Relaxed structures: P63/mmc WB2(0001) on R-3m NiBr2(0001)

4 cells of WB2(0001) on 3 of NiBr2(0001), with [2-1-10] along [1-100]; the film is strained by +5.0% and +5.0% in the plane and −2.4% along its normal. The learned potential PET-MAD placed the film on the substrate, for up to three pairs of terminations. DFT then relaxed up to 6 Å on each side of the interface, with the rest of the substrate held and the rest of the film rigid, and the same atoms of each slab alone.

The interface (32 B, 18 Br, 9 Ni and 16 W atoms), relaxed in r2SCAN+rVV10:
75
Lattice="0 6.3097 0 -5.4643 -3.1548 0 0 0 43.2" pbc="T T F"
Br -3.643 0 6.545
Br 0 0 6.545
Br -1.821 3.155 6.545
Ni -3.643 -2.103 7.964
Ni -1.821 1.052 7.964
Ni 0 4.206 7.964
Br -1.821 -1.052 9.383
Br -3.643 2.103 9.383
Br 0 2.103 9.383
Br -3.643 -2.103 12.617
Br -1.821 1.052 12.617
Br 0 4.206 12.617
Ni -1.821 -1.052 14.036
Ni -3.643 2.103 14.036
Ni 0 2.103 14.036
Br -3.643 0 15.454
Br 0 0 15.454
Br -1.821 3.155 15.454
Br -5.072 -1.524 18.775
Br -3.236 1.793 18.798
Br -1.534 4.88 18.765
Ni -3.309 -0.351 19.98
Ni -5.142 2.717 20.027
Ni -1.399 2.775 20.007
Br -5.091 0.609 21.491
Br -1.44 0.574 21.806
Br -3.25 3.728 22.254
W -2.273 -0.898 24.149
W -5.086 0.566 24.147
W -5.202 -2.6 24.152
W -2.321 2.04 24.152
B -3.29 0.556 25.604
B -0.529 2.148 25.594
B -3.27 3.712 25.553
B -0.527 5.266 25.607
B -5.07 -2.595 26.254
B -2.362 -1.038 26.255
B -5.09 0.551 26.257
B -2.368 2.149 26.255
W -3.267 3.707 27.84
W -3.267 0.55 27.862
W -0.537 2.127 27.859
W -0.537 5.281 27.863
B -5.089 -2.606 29.372
B -4.178 -1.029 29.372
B -2.357 -1.028 29.372
B -5.089 0.549 29.372
B -1.446 0.549 29.372
B -4.178 2.126 29.372
B -2.357 2.127 29.372
B -1.446 3.704 29.372
W -3.267 0.548 30.889
W -0.535 2.126 30.889
W -3.267 3.703 30.889
W -0.535 5.281 30.889
B -5.089 -2.608 32.447
B -2.357 -1.031 32.447
B -5.089 0.547 32.447
B -2.357 2.124 32.447
B -3.265 0.548 33.096
B -0.533 2.126 33.096
B -3.265 3.703 33.096
B -0.533 5.28 33.096
W -5.085 -2.604 34.666
W -2.353 -1.027 34.666
W -5.085 0.551 34.666
W -2.353 2.128 34.666
B -4.178 -1.029 36.156
B -3.266 0.549 36.174
B -1.446 0.548 36.156
B -4.178 2.126 36.156
B -0.534 2.126 36.174
B -3.266 3.703 36.174
B -1.446 3.703 36.156
B -0.534 5.281 36.174

The strained slab of P63/mmc WB2(0001) alone (32 B and 16 W atoms), relaxed in r2SCAN+rVV10:
48
Lattice="0 6.3097 0 -5.4643 -3.1548 0 0 0 25.6" pbc="T T F"
W -4.963 0.279 6.78
W -2.23 1.856 6.78
W -4.957 3.437 6.781
W -2.228 5.014 6.781
B -3.143 0.271 8.226
B -0.411 1.849 8.226
B -3.145 3.428 8.228
B -0.412 5.005 8.227
B -4.962 0.273 8.878
B -2.23 1.85 8.878
B -4.963 3.429 8.877
B -2.231 5.007 8.877
W -3.142 0.276 10.483
W -0.41 1.853 10.483
W -3.142 3.433 10.486
W -0.409 5.011 10.485
B -4.051 -1.301 12.004
B -4.962 0.277 12.004
B -1.319 0.277 12.004
B -4.051 1.854 12.004
B -2.23 1.854 12.004
B -4.962 3.432 12.004
B -1.319 3.431 12.004
B -2.23 5.009 12.004
W -3.14 0.276 13.52
W -0.408 1.854 13.52
W -3.14 3.431 13.52
W -0.408 5.008 13.52
B -4.962 0.275 15.079
B -2.23 1.852 15.079
B -4.962 3.429 15.079
B -2.23 5.007 15.079
B -3.138 0.276 15.727
B -0.406 1.853 15.727
B -3.138 3.431 15.727
B -0.406 5.008 15.727
W -4.958 0.279 17.297
W -2.226 1.856 17.297
W -4.958 3.433 17.297
W -2.226 5.011 17.297
B -4.051 -1.301 18.787
B -3.139 0.276 18.805
B -1.319 0.276 18.787
B -4.051 1.854 18.787
B -0.407 1.854 18.805
B -3.139 3.431 18.805
B -1.319 3.431 18.787
B -0.407 5.009 18.805

The interface (32 B, 18 Br, 9 Ni and 16 W atoms), relaxed in r2SCAN+rVV10:
75
Lattice="0 6.3097 0 -5.4643 -3.1548 0 0 0 44.8" pbc="T T F"
Br -3.643 0 7.213
Br 0 0 7.213
Br -1.821 3.155 7.213
Ni -3.643 -2.103 8.632
Ni -1.821 1.052 8.632
Ni 0 4.206 8.632
Br -1.821 -1.052 10.051
Br -3.643 2.103 10.051
Br 0 2.103 10.051
Br -3.643 -2.103 13.284
Br -1.821 1.052 13.284
Br 0 4.206 13.284
Ni -1.821 -1.052 14.703
Ni -3.643 2.103 14.703
Ni 0 2.103 14.703
Br -3.643 0 16.122
Br 0 0 16.122
Br -1.821 3.155 16.122
Br -1.822 -1.052 19.357
Br -3.643 2.103 19.357
Br 0 2.103 19.358
Ni -3.641 0.001 20.775
Ni -0.002 0 20.774
Ni -1.821 3.152 20.775
Br -3.644 -2.103 22.187
Br -1.819 1.051 22.197
Br -0.001 4.207 22.187
B -5.307 -2.215 25.588
B -2.568 -0.635 25.587
B -5.301 0.939 25.594
B -3.48 0.939 25.584
B -2.569 2.516 25.587
B -0.75 2.514 25.584
B -3.48 4.093 25.594
B -0.751 5.675 25.585
W -4.392 -0.641 27.125
W -1.662 0.939 27.128
W -4.393 2.515 27.125
W -1.659 4.093 27.125
B -3.482 0.939 28.678
B -0.748 2.517 28.678
B -3.48 4.094 28.678
B -0.749 5.672 28.678
B -4.392 -0.639 29.308
B -1.66 0.939 29.31
B -4.392 2.516 29.308
B -1.659 4.093 29.308
W -3.482 0.937 30.89
W -0.75 2.514 30.89
W -3.482 4.092 30.89
W -0.75 5.669 30.89
B -5.305 -2.219 32.407
B -4.394 -0.642 32.408
B -2.573 -0.641 32.407
B -5.305 0.936 32.407
B -1.662 0.935 32.408
B -4.394 2.512 32.408
B -2.573 2.514 32.407
B -1.662 4.09 32.408
W -3.485 0.934 33.907
W -0.752 2.512 33.907
W -3.485 4.089 33.907
W -0.752 5.667 33.907
B -4.392 -0.643 35.505
B -1.66 0.935 35.505
B -4.392 2.512 35.505
B -1.66 4.09 35.505
B -3.481 0.936 36.171
B -0.749 2.513 36.171
B -3.481 4.091 36.171
B -0.749 5.668 36.171
W -4.393 -0.643 37.604
W -1.661 0.935 37.604
W -4.393 2.512 37.604
W -1.661 4.09 37.604

The strained slab of P63/mmc WB2(0001) alone (32 B and 16 W atoms), relaxed in r2SCAN+rVV10:
48
Lattice="0 6.3097 0 -5.4643 -3.1548 0 0 0 25.6" pbc="T T F"
B -5.3 -2.213 6.778
B -2.568 -0.636 6.778
B -5.3 0.941 6.778
B -3.48 0.94 6.776
B -2.568 2.519 6.778
B -0.748 2.518 6.776
B -3.48 4.095 6.776
B -0.748 5.673 6.776
W -4.391 -0.638 8.32
W -1.659 0.94 8.32
W -4.391 2.517 8.32
W -1.659 4.095 8.32
B -3.479 0.941 9.871
B -0.747 2.519 9.871
B -3.479 4.096 9.871
B -0.747 5.673 9.871
B -4.391 -0.637 10.502
B -1.658 0.94 10.502
B -4.391 2.518 10.502
B -1.658 4.095 10.502
W -3.481 0.939 12.085
W -0.748 2.516 12.085
W -3.481 4.093 12.085
W -0.748 5.671 12.085
B -5.303 -2.217 13.601
B -4.392 -0.641 13.602
B -2.571 -0.64 13.601
B -5.303 0.938 13.601
B -1.66 0.937 13.602
B -4.392 2.514 13.602
B -2.571 2.515 13.601
B -1.66 4.092 13.602
W -3.483 0.936 15.102
W -0.751 2.513 15.102
W -3.483 4.091 15.102
W -0.751 5.668 15.102
B -4.391 -0.641 16.699
B -1.659 0.937 16.699
B -4.391 2.514 16.699
B -1.659 4.091 16.699
B -3.48 0.938 17.366
B -0.748 2.515 17.366
B -3.48 4.093 17.366
B -0.748 5.67 17.366
W -4.391 -0.641 18.798
W -1.659 0.937 18.798
W -4.391 2.514 18.798
W -1.659 4.091 18.798
